Relaxed structures from a DFT study of H at the (11-22)[1-100] symmetric tilt grain boundary in hcp Ru

They can include metastable forms and reference structures, such as a clean host or a free molecule. Learned potentials proposed many of the starting structures, and made any amorphous part.

A bicrystal and its third vector (HRu176), relaxed in r2SCAN:
177
Lattice="9.3673 5.0477 0.0007 0 10.0955 0.0003 0.0014 0.0007 25.3905" pbc="T T T"
Ru 0.764 2.328 0
Ru 1.581 4.853 0.001
Ru 6.264 4.852 0
Ru 0.764 7.376 0
Ru 5.447 7.376 0.001
Ru 1.581 9.9 0
Ru 6.264 9.9 0
Ru 5.447 12.424 0
Ru 3.112 3.064 1.249
Ru 3.916 5.588 1.249
Ru 8.6 5.588 1.249
Ru 3.112 8.112 1.249
Ru 7.795 8.112 1.249
Ru 3.916 10.636 1.25
Ru 8.6 10.636 1.249
Ru 7.795 13.159 1.249
Ru 1.582 1.25 2.324
Ru 0.763 3.774 2.324
Ru 5.446 3.773 2.324
Ru 1.582 6.297 2.324
Ru 6.266 6.298 2.324
Ru 0.762 8.821 2.323
Ru 5.447 8.821 2.324
Ru 6.265 11.345 2.324
Ru 3.12 4.496 3.506
Ru 7.803 4.496 3.506
Ru 3.908 7.02 3.506
Ru 8.592 7.02 3.506
Ru 3.12 9.544 3.506
Ru 7.804 9.544 3.506
Ru 3.909 12.068 3.506
Ru 8.592 12.068 3.506
Ru 1.562 2.691 4.622
Ru 0.782 5.216 4.622
Ru 5.466 5.216 4.622
Ru 1.563 7.74 4.621
Ru 6.246 7.739 4.622
Ru 0.782 10.263 4.622
Ru 5.466 10.263 4.622
Ru 6.246 12.787 4.622
Ru 3.906 3.43 5.786
Ru 3.122 5.954 5.785
Ru 7.806 5.955 5.786
Ru 3.906 8.478 5.785
Ru 8.59 8.478 5.786
Ru 3.122 11.002 5.784
Ru 7.806 11.002 5.786
Ru 8.59 13.526 5.784
Ru 0.78 1.616 6.905
Ru 1.564 4.14 6.904
Ru 6.248 4.14 6.906
Ru 0.78 6.664 6.904
Ru 5.464 6.664 6.905
Ru 1.565 9.188 6.903
Ru 6.248 9.188 6.906
Ru 5.464 11.712 6.906
Ru 3.125 2.355 8.07
Ru 3.906 4.88 8.067
Ru 8.588 4.879 8.069
Ru 3.125 7.404 8.068
Ru 7.807 7.403 8.07
Ru 3.904 9.927 8.068
Ru 8.588 9.927 8.069
Ru 7.809 12.451 8.067
Ru 0.776 3.073 9.182
Ru 5.462 3.074 9.186
Ru 1.565 5.601 9.181
Ru 6.25 5.599 9.185
Ru 0.778 8.122 9.184
Ru 5.461 8.121 9.185
Ru 1.566 10.643 9.183
Ru 6.251 10.647 9.186
Ru 3.119 3.804 10.338
Ru 3.93 6.324 10.368
Ru 8.608 6.32 10.368
Ru 3.107 8.843 10.368
Ru 7.789 8.847 10.369
Ru 3.928 11.362 10.366
Ru 8.605 11.375 10.366
Ru 7.789 13.893 10.37
Ru 1.563 1.955 11.435
Ru 0.744 4.518 11.435
Ru 5.464 4.507 11.446
Ru 1.574 7.034 11.445
Ru 6.262 7.031 11.444
Ru 0.768 9.549 11.444
Ru 5.457 9.554 11.445
Ru 6.263 12.077 11.444
H 2.355 3.626 12.163
Ru 3.943 2.697 12.708
Ru 7.791 5.241 12.696
Ru 3.125 5.267 12.714
Ru 3.928 7.772 12.695
Ru 8.604 7.762 12.7
Ru 3.108 10.283 12.697
Ru 7.794 10.288 12.696
Ru 8.605 12.813 12.698
Ru 1.574 7.036 13.948
Ru 6.265 7.034 13.948
Ru 0.772 9.553 13.946
Ru 5.457 9.555 13.946
Ru 1.577 1.973 13.96
Ru 0.761 4.514 13.96
Ru 5.459 4.51 13.95
Ru 6.264 12.08 13.95
Ru 3.108 3.8 15.033
Ru 3.93 6.324 15.028
Ru 8.611 6.322 15.024
Ru 3.108 8.845 15.024
Ru 7.792 8.847 15.023
Ru 3.929 11.369 15.025
Ru 8.612 11.372 15.026
Ru 7.792 13.893 15.023
Ru 0.78 3.077 16.208
Ru 5.465 3.076 16.205
Ru 1.571 5.602 16.209
Ru 6.254 5.601 16.207
Ru 0.782 8.125 16.207
Ru 5.464 8.125 16.207
Ru 1.569 10.649 16.205
Ru 6.254 10.648 16.206
Ru 3.127 2.357 17.322
Ru 3.907 4.881 17.322
Ru 8.591 4.881 17.322
Ru 3.127 7.405 17.324
Ru 7.81 7.404 17.323
Ru 3.907 9.928 17.324
Ru 8.591 9.928 17.323
Ru 7.811 12.452 17.323
Ru 0.783 1.618 18.486
Ru 1.567 4.142 18.487
Ru 6.251 4.141 18.485
Ru 0.783 6.666 18.486
Ru 5.467 6.666 18.486
Ru 1.568 9.19 18.487
Ru 6.251 9.19 18.486
Ru 5.467 11.713 18.486
Ru 3.909 3.431 19.605
Ru 3.125 5.956 19.606
Ru 7.808 5.956 19.606
Ru 3.909 8.48 19.606
Ru 8.593 8.48 19.606
Ru 3.125 11.004 19.607
Ru 7.809 11.003 19.606
Ru 8.593 13.528 19.606
Ru 1.566 2.693 20.769
Ru 0.785 5.217 20.769
Ru 5.469 5.217 20.769
Ru 1.565 7.741 20.77
Ru 6.249 7.741 20.769
Ru 0.785 10.265 20.77
Ru 5.468 10.265 20.769
Ru 6.249 12.789 20.769
Ru 3.123 4.498 21.885
Ru 7.806 4.498 21.884
Ru 3.911 7.022 21.885
Ru 8.595 7.021 21.885
Ru 3.123 9.546 21.885
Ru 7.807 9.546 21.885
Ru 3.911 12.069 21.886
Ru 8.595 12.07 21.885
Ru 1.585 1.251 23.067
Ru 0.766 3.776 23.067
Ru 5.449 3.775 23.067
Ru 1.585 6.299 23.067
Ru 6.268 6.299 23.067
Ru 0.765 8.823 23.068
Ru 5.449 8.823 23.067
Ru 6.269 11.347 23.067
Ru 3.115 3.066 24.142
Ru 3.919 5.59 24.142
Ru 8.603 5.59 24.142
Ru 3.115 8.113 24.142
Ru 7.798 8.113 24.142
Ru 3.919 10.637 24.142
Ru 8.603 10.637 24.142
Ru 7.798 13.161 24.142

A bicrystal and its third vector (HRu44), relaxed in r2SCAN:
45
Lattice="4.6836 0 0.001 0 5.0477 0.0008 0.0055 0.0038 25.4263" pbc="T T T"
Ru 0.764 2.331 0
Ru 1.579 4.856 -0.001
Ru 3.916 0.542 1.25
Ru 3.11 3.066 1.249
Ru 1.58 1.253 2.324
Ru 0.762 3.776 2.324
Ru 3.907 1.974 3.506
Ru 3.12 4.498 3.506
Ru 0.78 0.169 4.623
Ru 1.562 2.693 4.623
Ru 3.122 0.909 5.784
Ru 3.904 3.432 5.785
Ru 0.779 1.62 6.907
Ru 1.563 4.145 6.906
Ru 3.125 2.362 8.069
Ru 3.904 4.885 8.067
Ru 1.563 0.555 9.182
Ru 0.774 3.075 9.186
Ru 3.121 3.808 10.346
Ru 3.928 1.277 10.367
Ru 1.567 1.961 11.445
Ru 0.753 4.516 11.45
H 2.355 3.623 12.175
Ru 3.131 0.208 12.735
Ru 3.942 2.698 12.733
Ru 1.585 1.983 13.99
Ru 0.769 4.517 13.986
Ru 3.938 1.282 15.062
Ru 3.118 3.805 15.065
Ru 1.576 0.565 16.24
Ru 0.787 3.086 16.241
Ru 3.134 2.365 17.359
Ru 3.913 4.888 17.36
Ru 0.79 1.625 18.52
Ru 1.575 4.149 18.521
Ru 3.133 0.914 19.642
Ru 3.916 3.438 19.641
Ru 0.791 0.176 20.804
Ru 1.573 2.699 20.803
Ru 3.918 1.98 21.92
Ru 3.13 4.504 21.921
Ru 1.591 1.259 23.101
Ru 0.774 3.783 23.102
Ru 3.926 0.549 24.177
Ru 3.122 3.073 24.177
